Relaxed surfaces of Sr17Ti14O45 (Pmm2)

Miller indices refer to the conventional cell with roughly a = 32.2 Å, b = 3.9 Å, c = 7.8 Å. A slab's termination, or an adsorbate's site, needn't be the most stable one. Unless it was free, the lattice is the bulk crystal's, which may come from another functional.

A (111) slab (135 O, 51 Sr and 42 Ti atoms), relaxed in r2SCAN+U with the first 84 atoms held:
228
Lattice="8.7408 0 0 1.751 32.4119 0 0 0 25.8176" pbc="T T F"
Sr 7.867 21.177 10.947
Sr 2.625 5.497 11.007
O 5.243 13.316 10.974
O 1.842 29.018 10.966
O 6.973 7.469 11.21
O 0.859 15.262 11.178
Ti 5.245 15.262 11.186
O 3.484 23.206 11.162
Sr 2.613 9.342 11.418
O 5.243 17.208 11.396
Sr 7.865 25.05 11.367
O 0.091 1.496 11.497
O 6.974 11.247 11.62
Ti 5.239 19.149 11.605
O 9.597 19.145 11.598
O 3.487 26.903 11.565
O 4.363 3.371 11.651
Ti 8.743 3.377 11.656
O 8.628 5.38 11.816
Sr 2.614 13.227 11.84
O 5.181 21.104 11.788
Sr 7.998 28.937 11.856
O 7.465 31.395 11.855
O 6.975 15.168 12.046
Ti 5.25 23.04 12.032
O 9.604 23.025 12.023
O 4.352 7.282 12.07
Ti 8.732 7.288 12.076
O 8.769 9.247 12.307
Sr 2.614 17.108 12.262
O 5.319 24.998 12.28
Sr 6.247 1.383 12.383
O 9.61 26.89 12.446
O 1.736 3.433 12.535
O 4.354 11.18 12.494
Ti 8.74 11.182 12.502
O 6.974 19.089 12.472
Ti 5.268 26.972 12.468
O 5.05 28.937 12.572
Sr 6.114 5.285 12.74
O 8.708 13.133 12.698
Sr 2.613 20.993 12.683
O 1.733 7.129 12.935
O 4.351 15.074 12.915
Ti 8.734 15.073 12.922
O 6.973 22.867 12.882
O 3.299 1.229 13.083
O 8.708 17.016 13.12
Sr 2.625 24.837 13.107
Sr 5.501 31.265 13.052
Sr 6.116 9.157 13.161
O 4.354 18.967 13.34
Ti 8.74 18.963 13.347
O 6.974 26.978 13.328
Ti 3.517 3.171 13.403
O 7.859 3.256 13.399
O 1.731 11.126 13.368
Sr 2.597 28.482 13.488
O 3.568 5.14 13.643
Sr 6.113 13.034 13.581
O 8.769 20.896 13.572
Ti 3.499 7.105 13.821
O 7.853 7.122 13.815
O 1.731 14.979 13.786
O 4.352 22.865 13.762
Ti 8.732 22.859 13.766
O 8.628 24.778 13.922
O 3.43 9.048 13.998
Sr 6.113 16.923 14.003
Sr 0.846 1.477 14.075
O 5.223 2.981 14.242
Ti 3.488 10.997 14.238
O 7.846 11.002 14.233
O 1.731 18.833 14.205
O 4.363 26.775 14.192
Ti 8.743 26.769 14.196
Sr 6.116 20.799 14.425
O 8.831 28.64 14.444
Sr 0.874 5.119 14.485
O 3.492 12.938 14.452
O 1.733 22.829 14.64
O 5.222 7.092 14.688
Ti 3.494 14.884 14.664
O 7.849 14.885 14.656
O 1.152 2.678 7.375
O 6.721 17.799 7.446
O 7.347 24.526 7.498
Ti 7.177 16.058 7.713
O 2.956 15.594 7.824
O 6.69 21.338 7.836
O 8.756 7.925 7.878
Sr 9.719 25.207 8.04
O 1.567 5.775 8.223
Sr 4.418 9.554 8.219
Ti 7.094 19.561 8.232
O 5.483 27.117 8.192
O 6.518 3.661 8.339
Ti 1.888 3.939 8.312
O 8.771 11.72 8.269
O 2.903 19.52 8.26
O 8.712 15.773 8.384
O 1.99 9.669 8.549
Ti 7.159 23.124 8.477
Ti 1.546 7.669 8.64
Sr 4.282 13.494 8.626
O 2.716 23.555 8.64
O 9.473 31.724 8.635
O 6.052 7.82 8.657
Sr 9.729 29.485 8.684
Sr 8.079 1.788 8.79
Sr 4.192 17.49 8.815
O 6.085 15.425 8.938
O 3.54 3.594 9.006
Sr 7.657 5.819 8.966
O 5.955 11.564 8.98
O 8.664 19.483 8.968
O 2.588 27.293 8.982
Ti 1.557 11.457 9.054
Ti 6.91 27.556 9.089
O 1.795 13.529 9.183
Ti 1.895 15.408 9.227
Sr 4.185 21.397 9.184
O 7.075 29.35 9.263
O 3.458 7.587 9.446
O 8.707 23.182 9.386
O 8.689 27.01 9.394
Sr 7.717 9.48 9.519
Sr 7.358 31.783 9.464
Sr 4.298 25.265 9.567
Ti 5.417 3.496 9.704
O 1.78 17.399 9.682
Ti 1.867 19.31 9.689
O 6.059 19.381 9.676
O 3.467 11.54 9.777
O 5.22 1.588 9.897
O 0.963 3.605 9.909
O 6.018 23.329 9.955
Sr 4.259 28.756 10.036
Sr 7.882 13.205 10.096
O 1.827 21.266 10.135
O 5.337 5.482 10.173
Ti 5.209 7.341 10.193
Ti 1.828 23.133 10.244
O 3.571 15.371 10.303
O 0.916 7.569 10.372
O 1.6 25.154 10.471
Sr 2.754 1.891 10.648
O 5.137 9.45 10.572
Ti 5.25 11.289 10.694
Sr 8.138 17.294 10.722
Ti 1.785 27.051 10.656
O 6.216 27.114 10.742
O 0.892 11.317 10.764
O 3.531 19.217 10.751
O 7.016 3.395 10.911
Sr 0.69 9.101 14.749
O 3.511 16.845 14.809
Sr 6.035 24.599 14.859
O 7.15 1.099 14.978
O 7.755 18.775 15.038
O 1.718 26.58 14.987
Ti 6.971 3.077 15.101
O 5.181 10.884 15.086
Ti 3.452 18.788 15.131
O 2.604 3.04 15.226
O 3.496 20.715 15.226
Sr 6.001 28.463 15.183
O 6.965 4.963 15.284
Sr 0.842 12.951 15.44
O 7.792 22.587 15.471
O 5.682 31.111 15.472
Ti 6.891 7.062 15.593
O 5.228 14.827 15.572
O 2.707 6.755 15.722
Ti 3.498 22.689 15.652
O 3.526 24.665 15.739
Sr 4.445 1.166 15.828
O 6.964 8.871 15.766
O 7.758 26.566 15.919
Sr 0.991 16.696 16.025
O 5.195 18.672 16.036
O 3.21 28.799 15.991
O 2.615 10.637 16.056
Ti 3.397 26.51 16.144
O 8.741 3.096 16.233
Sr 4.473 4.847 16.169
Ti 6.912 10.906 16.255
O 6.835 12.814 16.267
Ti 7.143 14.747 16.355
O 2.746 14.754 16.382
Sr 9.698 20.548 16.369
O 5.238 22.512 16.377
O 8.776 6.77 16.48
Sr 4.521 8.805 16.645
O 1.4 0.848 16.711
O 6.747 16.643 16.833
O 2.74 18.575 16.849
Ti 7.141 18.588 16.773
Ti 1.906 2.787 16.906
O 6.198 2.848 16.886
O 8.766 10.738 16.918
Sr 9.811 24.241 16.894
O 5.194 26.814 16.882
Sr 9.559 28.097 16.883
Sr 3.933 30.836 16.854
Sr 4.227 12.551 16.984
O 8.68 14.66 17.142
Sr 4.31 16.572 17.133
Sr 7.794 1.064 17.165
O 6.007 6.539 17.178
Ti 1.673 6.719 17.186
O 2.649 22.284 17.187
Ti 7.147 22.433 17.191
O 6.738 20.477 17.261
O 8.7 18.499 17.517
O 7.047 24.41 17.545
Ti 6.848 26.253 17.512
O 2.318 26.387 17.533
O 1.721 4.875 17.596
Ti 1.675 10.331 17.631
O 5.807 10.64 17.592
Sr 4.309 20.494 17.602
O 3.382 2.466 17.735
Sr 7.665 4.832 17.66
O 2.093 8.399 17.904
O 8.676 22.282 17.983
O 7.743 27.42 18.452
O 2.458 11.521 18.558

A (203) slab (180 O, 68 Sr and 56 Ti atoms), relaxed in r2SCAN+U with the first 113 atoms held:
304
Lattice="3.9122 0 0 0 97.9236 0 0 0 25.7426" pbc="T T F"
Sr 0 66.161 10.928
Sr 1.956 76.552 10.935
Sr 1.956 27.091 11.015
Sr 1.956 51.824 10.967
O 0 88.433 11.028
Ti 0 37.973 11.24
O 1.956 38.039 11.221
O 0 74.684 11.217
Ti 0 13.292 11.262
O 1.956 13.285 11.253
O 0 25.107 11.317
O 0 49.896 11.27
O 1.956 61.83 11.331
Ti 0 86.507 11.306
O 1.956 86.496 11.287
Ti 0 61.844 11.361
O 0 11.344 11.512
Sr 1.956 23.245 11.638
O 0 36.126 11.639
Sr 1.956 47.97 11.59
Sr 1.956 72.706 11.556
O 0 84.567 11.584
O 0 59.896 11.734
Sr 1.956 96.172 11.695
Ti 0 9.43 11.899
O 1.956 9.414 11.877
O 0 21.356 11.924
O 0 46.07 11.89
O 1.956 57.944 11.947
O 0 70.602 11.878
Ti 0 82.643 11.925
O 1.956 82.641 11.914
Ti 0 57.936 11.973
O 0 94.419 11.995
O 1.956 66.355 12.129
Sr 1.956 44.112 12.213
O 0 55.997 12.209
O 0 80.71 12.208
O 0 7.495 12.29
Sr 1.956 19.396 12.258
Sr 1.956 68.863 12.327
Sr 1.956 92.559 12.31
O 0 31.271 12.424
O 1.956 5.532 12.517
O 0 42.102 12.533
O 1.956 78.785 12.534
O 0 3.55 12.624
Ti 0 5.528 12.55
O 0 17.462 12.554
O 1.956 29.324 12.63
Ti 0 29.392 12.628
Ti 0 54.07 12.586
O 1.956 54.074 12.575
Ti 0 78.781 12.556
O 0 90.748 12.584
O 0 27.388 12.822
Sr 1.956 40.297 12.844
Sr 1.956 15.534 12.882
O 0 52.143 12.903
O 0 76.866 12.899
Sr 1.956 88.739 12.915
O 0 38.432 13.131
Sr 1.956 64.039 13.107
O 0 13.569 13.183
Ti 0 25.507 13.244
O 1.956 25.483 13.243
Ti 0 50.211 13.217
O 1.956 50.207 13.197
O 0 62.246 13.229
Ti 0 74.912 13.173
O 1.956 74.934 13.164
O 0 86.78 13.224
Sr 1.956 36.674 13.398
O 0 72.993 13.364
O 0 96.802 13.379
Sr 0 1.295 13.5
Sr 1.956 11.685 13.507
O 0 48.278 13.528
Sr 1.956 84.882 13.539
O 0 23.566 13.6
Sr 1.956 60.148 13.587
O 0 9.817 13.789
Ti 0 46.35 13.834
O 1.956 46.342 13.825
Ti 0 71.031 13.812
O 1.956 71.096 13.793
O 0 82.953 13.842
Ti 0 21.641 13.879
O 1.956 21.63 13.859
O 0 58.164 13.889
Ti 0 94.901 13.933
O 1.956 94.887 13.903
Sr 1.956 7.84 14.128
O 0 44.401 14.084
O 0 19.7 14.156
Sr 1.956 56.303 14.21
O 0 69.183 14.211
Sr 1.956 81.027 14.162
Sr 1.956 31.305 14.267
O 0 92.953 14.306
O 0 5.736 14.45
O 1.956 42.471 14.449
Ti 0 17.777 14.497
O 1.956 17.775 14.486
Ti 0 42.487 14.471
O 0 54.413 14.496
O 0 79.127 14.462
Ti 0 90.993 14.545
O 1.956 91.001 14.519
O 0 29.553 14.567
O 1.956 1.489 14.701
O 0 15.844 14.78
O 0 89.054 14.781
O 1.956 9.259 7.752
O 1.956 57.594 7.838
Sr 0 32.912 7.903
O 0 70.085 7.91
O 0 83.831 7.857
Ti 0 8.747 8.043
O 0 20.708 8.048
Sr 1.956 22.436 8.047
O 0 45.442 8.03
Sr 1.956 47.098 8.015
Sr 1.956 71.871 8.021
O 1.956 81.881 8.021
Ti 0 57.181 8.149
Ti 0 82.126 8.136
O 0 93.986 8.069
O 0 7.054 8.21
Sr 1.956 95.571 8.161
Sr 1.956 68.491 8.35
O 0 55.449 8.404
O 0 79.914 8.395
Sr 1.956 43.358 8.536
O 1.956 5.012 8.623
Sr 1.956 18.611 8.556
O 0 41.649 8.633
Sr 1.956 91.836 8.63
O 0 16.957 8.675
O 0 30.743 8.734
O 1.956 53.483 8.677
O 1.956 77.957 8.733
O 0 90.058 8.734
Ti 0 4.808 8.811
O 1.956 28.782 8.787
Ti 0 53.407 8.823
O 0 76.023 8.84
Ti 0 78.213 8.784
Ti 0 28.88 8.929
O 0 51.53 9.05
O 0 26.804 9.147
O 1.956 33.5 9.055
O 1.956 49.521 9.145
O 1.956 74.03 9.145
Sr 1.956 14.783 9.178
O 1.956 24.796 9.21
Sr 1.956 39.567 9.159
Sr 1.956 63.058 9.23
Sr 1.956 88.067 9.227
O 0 3.141 9.312
O 0 13.097 9.288
O 0 37.634 9.304
O 0 23.015 9.424
O 0 47.732 9.447
O 0 61.331 9.362
Ti 0 74.401 9.412
Sr 1.956 84.448 9.45
O 0 86.405 9.378
Ti 0 25.003 9.484
Ti 0 49.67 9.467
O 0 72.254 9.508
O 0 96.133 9.739
O 0 9.258 9.777
Sr 1.956 11.101 9.781
O 0 57.751 9.847
Ti 0 20.925 9.95
Sr 1.956 35.845 9.877
Sr 1.956 59.651 9.891
O 1.956 21.077 10.017
Ti 0 45.642 9.989
O 1.956 45.755 9.987
O 0 68.405 10.04
Ti 0 70.343 10.009
O 1.956 70.352 9.956
O 0 82.198 9.984
Ti 0 94.148 10.056
O 1.956 94.154 10.063
Sr 1.956 80.49 10.215
Sr 1.956 7.121 10.336
O 0 19.14 10.317
O 0 43.826 10.294
O 0 92.268 10.275
Sr 1.956 31.064 10.406
Sr 1.956 55.642 10.42
O 0 5.488 10.52
Ti 0 17.083 10.616
O 1.956 17.212 10.608
Ti 0 41.797 10.59
O 1.956 41.887 10.573
O 0 53.763 10.6
O 0 78.294 10.63
O 0 29.027 10.725
O 0 63.702 10.731
Ti 0 90.286 10.651
O 1.956 90.346 10.663
O 0 39.945 10.795
O 0 15.261 10.908
Sr 1.956 3.516 10.953
O 0 40.508 14.728
Sr 1.956 27.738 14.929
Sr 1.956 77.209 14.904
Sr 1.956 52.484 15.034
O 0 64.391 14.985
O 1.956 13.976 15.091
Ti 0 38.615 15.148
O 1.956 38.624 15.051
O 0 50.552 15.081
O 0 75.175 15.072
O 1.956 87.145 15.146
O 0 25.829 15.194
O 1.956 62.413 15.182
Ti 0 87.082 15.238
Ti 0 13.824 15.254
O 0 36.628 15.295
Ti 0 62.359 15.288
O 0 12.038 15.402
O 0 60.509 15.359
O 0 85.202 15.404
Sr 1.956 3.807 15.485
Sr 1.956 23.952 15.474
Sr 1.956 48.571 15.619
Sr 1.956 73.38 15.566
O 1.956 10.162 15.661
O 0 46.722 15.714
O 1.956 58.613 15.733
O 0 71.578 15.652
O 1.956 83.285 15.73
O 0 95.288 15.785
Sr 1.956 97.182 15.806
O 0 8.106 15.925
O 0 21.861 15.926
O 0 31.831 15.896
Ti 0 9.941 15.971
Sr 1.956 19.765 16.043
Ti 0 83.204 16.01
Ti 0 58.443 16.059
Sr 1.956 69.651 16.124
O 0 81.248 16.126
O 0 56.556 16.156
Ti 0 6.148 16.287
O 1.956 6.275 16.33
O 0 42.592 16.344
Ti 0 79.409 16.298
O 0 18.237 16.385
Ti 0 30.044 16.359
Sr 1.956 44.612 16.415
Ti 0 54.671 16.362
O 1.956 54.681 16.358
O 1.956 79.347 16.373
O 0 91.07 16.449
Sr 1.956 93.055 16.352
O 1.956 29.956 16.464
Sr 1.956 40.914 16.48
Sr 1.956 15.952 16.561
Sr 1.956 64.335 16.595
Sr 1.956 89.31 16.588
O 0 4.416 16.75
O 0 52.803 16.723
O 0 77.45 16.671
O 0 28.008 16.827
Sr 0 34.202 16.754
Ti 0 75.535 16.922
O 1.956 75.571 16.945
Ti 0 26.221 17.005
O 0 38.909 17.016
Ti 0 50.787 16.963
O 1.956 50.885 16.974
O 0 14.359 17.058
O 1.956 26.036 17.104
O 0 62.741 17.148
O 0 87.46 17.07
Sr 1.956 37.264 17.201
Sr 1.956 12.034 17.301
O 0 49.022 17.339
Sr 1.956 60.594 17.312
Sr 1.956 85.423 17.265
O 0 24.095 17.413
O 0 73.702 17.37
O 0 97.312 17.356
Ti 0 71.655 17.535
O 0 10.642 17.622
Ti 0 22.376 17.649
O 1.956 35.014 17.56
Ti 0 46.883 17.597
O 1.956 47.05 17.636
O 0 69.842 17.606
O 1.956 71.737 17.597
O 0 83.911 17.634
O 0 59.185 17.667
Ti 0 95.462 17.658
O 1.956 95.488 17.847
O 1.956 21.951 17.939
O 0 45.167 17.898
O 0 93.643 17.876

A (103) slab (180 O, 68 Sr and 56 Ti atoms), relaxed in r2SCAN+U with the first 115 atoms held:
304
Lattice="3.9122 0 0 0 96.9833 0 0 0 25.7391" pbc="T T F"
Sr 1.956 7.128 10.926
O 1.956 0.752 10.993
Sr 1.956 55.12 10.96
O 0 5.005 11.08
Ti 0 28.731 11.146
O 1.956 28.663 11.143
O 0 30.62 11.093
O 0 53.142 11.113
O 1.956 77.65 11.092
Ti 0 77.657 11.101
O 0 26.718 11.18
O 0 75.695 11.195
Sr 1.956 51.225 11.275
Sr 1.956 3.235 11.39
O 1.956 24.786 11.449
O 0 49.278 11.424
O 1.956 73.742 11.405
Ti 0 73.756 11.428
Ti 0 24.81 11.452
Sr 1.956 47.333 11.59
O 0 22.847 11.652
O 0 45.415 11.737
O 0 67.837 11.683
O 1.956 69.821 11.734
O 0 71.796 11.664
Ti 0 20.905 11.776
O 1.956 20.896 11.756
Ti 0 69.815 11.767
O 0 93.551 11.762
Sr 1.956 95.348 11.783
O 0 18.949 11.899
Sr 1.956 43.438 11.904
Sr 1.956 91.431 11.952
Ti 0 17.004 12.085
O 1.956 17.003 12.074
O 0 41.408 12.063
O 0 63.12 12.065
O 0 89.429 12.095
O 0 15.055 12.214
Sr 1.956 39.584 12.229
Sr 1.956 87.548 12.267
Ti 0 13.104 12.407
O 1.956 13.11 12.386
O 0 37.703 12.367
O 1.956 61.169 12.434
Sr 0 65.519 12.377
O 0 85.642 12.402
Sr 1.956 35.929 12.494
Ti 0 61.181 12.465
O 0 11.167 12.596
Sr 1.956 83.661 12.579
Ti 0 9.198 12.714
O 1.956 9.221 12.707
O 1.956 57.247 12.739
O 0 59.209 12.682
O 0 81.711 12.721
O 0 7.27 12.752
O 0 55.286 12.845
Ti 0 57.237 12.764
Sr 1.956 30.508 12.932
Sr 1.956 79.763 12.894
Ti 0 5.278 13.042
O 1.956 5.345 13.028
O 0 77.78 13.038
O 0 28.737 13.091
Ti 0 53.334 13.068
O 1.956 53.339 13.057
O 0 51.388 13.23
Sr 1.956 75.876 13.211
O 0 3.405 13.293
Sr 1.956 26.858 13.258
O 0 73.992 13.343
O 0 25.031 13.387
Ti 0 49.437 13.39
O 1.956 49.435 13.369
O 0 47.486 13.546
Sr 1.956 71.993 13.523
Sr 1.956 23.002 13.557
O 1.956 65.617 13.59
O 0 21.024 13.71
Ti 0 45.539 13.698
O 1.956 45.532 13.688
O 0 69.87 13.677
O 1.956 93.528 13.74
Ti 0 93.597 13.743
O 0 95.486 13.69
O 0 43.577 13.792
O 0 91.584 13.777
Sr 1.956 19.107 13.872
O 0 17.16 14.021
Ti 0 41.638 14.025
O 1.956 41.624 14.002
Sr 1.956 68.101 13.987
Ti 0 89.675 14.049
O 1.956 89.651 14.046
Sr 1.956 15.215 14.187
O 0 87.712 14.249
O 0 13.297 14.334
O 0 35.719 14.28
O 1.956 37.704 14.331
O 0 39.678 14.261
Ti 0 37.697 14.364
O 0 61.433 14.359
Sr 1.956 63.23 14.38
Ti 0 85.771 14.373
O 1.956 85.761 14.353
Sr 1.956 11.32 14.501
Sr 1.956 59.313 14.549
O 0 83.814 14.496
O 0 9.291 14.66
O 0 31.002 14.662
O 0 57.312 14.692
Ti 0 81.869 14.682
O 1.956 81.869 14.671
O 0 79.92 14.811
O 1.956 20.964 7.653
O 1.956 69.782 7.694
O 0 45.033 7.835
O 0 92.945 7.833
Sr 1.956 94.537 7.843
Ti 0 20.496 7.926
O 0 18.771 8.013
Sr 1.956 46.757 7.974
Ti 0 69.382 7.95
O 1.956 16.787 8.127
O 0 41.248 8.134
Sr 1.956 42.982 8.185
O 0 89.218 8.204
O 0 14.799 8.338
Ti 0 16.584 8.264
Sr 1.956 91.032 8.254
O 0 67.72 8.362
O 1.956 12.856 8.519
O 0 37.216 8.486
Sr 1.956 39.072 8.512
O 0 85.263 8.502
Sr 1.956 87.217 8.547
O 0 10.904 8.622
Ti 0 12.703 8.601
O 0 58.726 8.631
O 1.956 60.705 8.566
O 1.956 32.815 8.681
Ti 0 60.83 8.65
O 0 62.622 8.694
O 1.956 8.941 8.835
O 0 81.364 8.825
Ti 0 8.802 8.938
O 1.956 56.803 8.931
Sr 1.956 83.368 8.852
Sr 1.956 35.034 8.995
O 0 54.873 9.019
Ti 0 56.952 8.958
O 1.956 5.01 9.127
O 0 7.008 9.095
O 0 28.563 9.225
O 1.956 52.913 9.211
O 0 77.499 9.156
Sr 1.956 79.442 9.18
Ti 0 4.856 9.268
Sr 1.956 30.618 9.313
O 1.956 48.979 9.278
O 0 50.982 9.312
Ti 0 53.094 9.276
O 0 3.047 9.369
O 0 47.197 9.433
O 0 95.184 9.356
O 0 24.522 9.516
Sr 1.956 26.723 9.518
O 0 73.526 9.492
Sr 1.956 75.618 9.495
Ti 0 49.22 9.589
Sr 0 0.73 9.721
O 0 20.891 9.674
O 0 69.987 9.67
Sr 1.956 71.823 9.746
Sr 1.956 22.886 9.763
Ti 0 45.13 9.776
O 1.956 45.212 9.816
O 1.956 93.22 9.837
Ti 0 93.26 9.86
Sr 1.956 18.711 9.998
O 0 43.283 9.978
Sr 1.956 67.959 9.978
O 0 16.882 10.062
Ti 0 41.222 10.054
O 1.956 41.322 10.088
Ti 0 89.319 10.131
O 1.956 89.33 10.141
O 0 91.308 10.053
Sr 1.956 14.84 10.225
O 0 39.367 10.161
Sr 1.956 62.615 10.234
O 0 87.382 10.25
O 0 12.937 10.437
Ti 0 37.29 10.355
O 1.956 37.426 10.449
Ti 0 85.437 10.433
O 1.956 85.431 10.443
Sr 1.956 10.962 10.492
O 0 60.753 10.516
Sr 1.956 58.961 10.557
O 0 83.487 10.609
O 0 35.44 10.712
Ti 0 81.546 10.719
O 0 9.151 10.755
O 0 57.09 10.807
O 1.956 81.532 10.763
O 0 79.589 10.958
Sr 1.956 7.455 14.937
Sr 0 33.409 14.919
O 0 5.601 14.961
O 1.956 29.018 15.036
O 0 53.512 14.993
Sr 1.956 55.457 15.009
O 1.956 77.972 15.005
Sr 1.956 3.667 15.13
Ti 0 28.996 15.063
Ti 0 78.042 15.054
O 0 76.024 15.195
O 0 27.112 15.301
O 0 49.616 15.3
Sr 1.956 51.576 15.317
O 1.956 74.08 15.316
Ti 0 25.055 15.413
O 1.956 25.152 15.356
O 0 72.123 15.404
Ti 0 74.139 15.359
O 0 23.199 15.473
O 0 45.728 15.643
Sr 1.956 47.655 15.627
O 1.956 70.228 15.646
Sr 1.956 95.79 15.559
O 1.956 21.269 15.662
Ti 0 70.206 15.683
O 0 93.668 15.747
O 0 19.298 15.793
Ti 0 21.128 15.771
O 1.956 17.358 15.939
O 0 41.973 15.939
Sr 1.956 43.757 15.929
O 0 68.281 15.944
Sr 1.956 91.729 15.868
O 0 90.045 15.968
O 0 63.325 16.057
O 1.956 13.317 16.236
Ti 0 13.423 16.177
O 0 15.256 16.164
Ti 0 17.206 16.218
O 1.956 33.441 16.178
Ti 0 61.56 16.228
Sr 1.956 36.089 16.256
O 0 37.515 16.264
Sr 1.956 39.818 16.338
O 1.956 61.403 16.339
Sr 1.956 84.036 16.264
O 0 85.706 16.273
O 0 11.386 16.391
O 0 59.416 16.367
Sr 1.956 87.71 16.395
Ti 0 9.551 16.496
Ti 0 57.595 16.528
O 1.956 9.456 16.572
Sr 1.956 30.948 16.628
O 1.956 57.502 16.621
Sr 1.956 80.208 16.623
O 0 81.904 16.615
O 0 96.815 16.677
O 0 3.57 16.802
Ti 0 5.639 16.799
O 0 7.503 16.817
O 0 55.554 16.818
O 1.956 5.529 16.923
O 1.956 53.639 16.911
Ti 0 53.669 16.859
Sr 1.956 76.275 16.914
Sr 1.956 27.087 16.961
O 0 29.397 16.962
O 0 78.099 16.951
O 0 51.728 17.101
Ti 0 49.754 17.168
O 1.956 49.806 17.209
Sr 1.956 72.392 17.224
Sr 1.956 23.212 17.282
O 0 25.294 17.315
O 0 74.168 17.267
O 0 47.909 17.43
Ti 0 45.841 17.509
Sr 1.956 68.646 17.474
Sr 1.956 19.257 17.641
O 0 21.47 17.616
O 1.956 45.974 17.557
O 0 70.382 17.623
Ti 0 93.837 17.559
O 1.956 94.286 17.705
Ti 0 41.918 17.808
O 0 44.069 17.802
Ti 0 89.923 17.83
O 0 17.777 17.894
O 0 40.169 17.892
O 1.956 42.082 17.885
O 0 88.199 17.941
O 1.956 90.144 17.902
O 0 92.161 17.935
Sr 0 1.594 17.951
